Relaxed point defects in Y4Hf5N10 (C2/m)

Each is one defect in a periodic cell, named by the atoms that it adds and removes. Nearby atoms may have rearranged, and its site needn't be the most stable one. Unless it was free, the lattice is the bulk crystal's, which may come from another functional.

One interstitial He atom (HeHf15N30Y12), relaxed in r2SCAN with the lattice free:
58
Lattice="2.2796 0 -9.0149 -6.3196 4.9223 -9.201 -12.6393 19.6891 -18.4019" pbc="T T T"
Hf -15.617 22.969 -33.934
N -16.358 22.967 -31.671
Y -14.719 21.328 -31.121
N -12.983 19.688 -30.595
Y -17.05 22.967 -29.157
N -15.275 21.329 -28.776
Hf -13.643 19.688 -28.434
N -12.32 18.047 -28.181
He -10.386 19.688 -27.42
N -17.051 22.969 -26.845
Hf -15.73 21.329 -26.592
N -14.098 19.688 -26.251
Y -12.321 18.045 -25.869
N -10.792 16.407 -24.996
Hf -9.299 14.766 -24.74
N -16.389 21.328 -24.433
Y -14.654 19.688 -23.907
N -13.013 18.045 -23.356
Hf -11.526 16.405 -22.913
Hf -11.526 19.688 -22.913
N -10.04 14.766 -22.473
Y -8.399 13.126 -21.92
N -6.662 11.483 -21.392
Hf -13.754 18.047 -21.092
N -12.259 16.407 -20.829
N -12.259 19.688 -20.847
Y -10.737 14.766 -19.95
N -8.956 13.125 -19.575
Hf -7.322 11.485 -19.233
N -5.997 9.843 -18.977
N -10.735 14.766 -17.647
Hf -9.41 13.124 -17.391
N -7.776 11.485 -17.049
Y -5.995 9.843 -16.675
N -4.472 4.921 -15.777
N -4.472 8.202 -15.795
Hf -2.978 6.562 -15.532
N -10.07 13.126 -15.232
Y -8.333 11.483 -14.704
N -6.692 9.843 -14.152
Hf -5.206 8.204 -13.712
N -3.718 6.564 -13.269
Y -2.078 4.921 -12.717
N -0.342 3.281 -12.191
Hf -7.433 9.843 -11.885
N -5.94 8.202 -11.628
Y -4.411 6.565 -10.755
N -2.634 4.921 -10.374
Hf -1.002 3.28 -10.032
N 0.32 1.64 -9.779
N -4.412 6.562 -8.443
Hf -3.089 4.921 -8.19
N -1.457 3.28 -7.848
Y 0.318 1.642 -7.467
N -3.749 4.921 -6.03
Y -2.013 3.281 -5.503
N -0.374 1.642 -4.954
Hf -1.114 1.64 -2.69
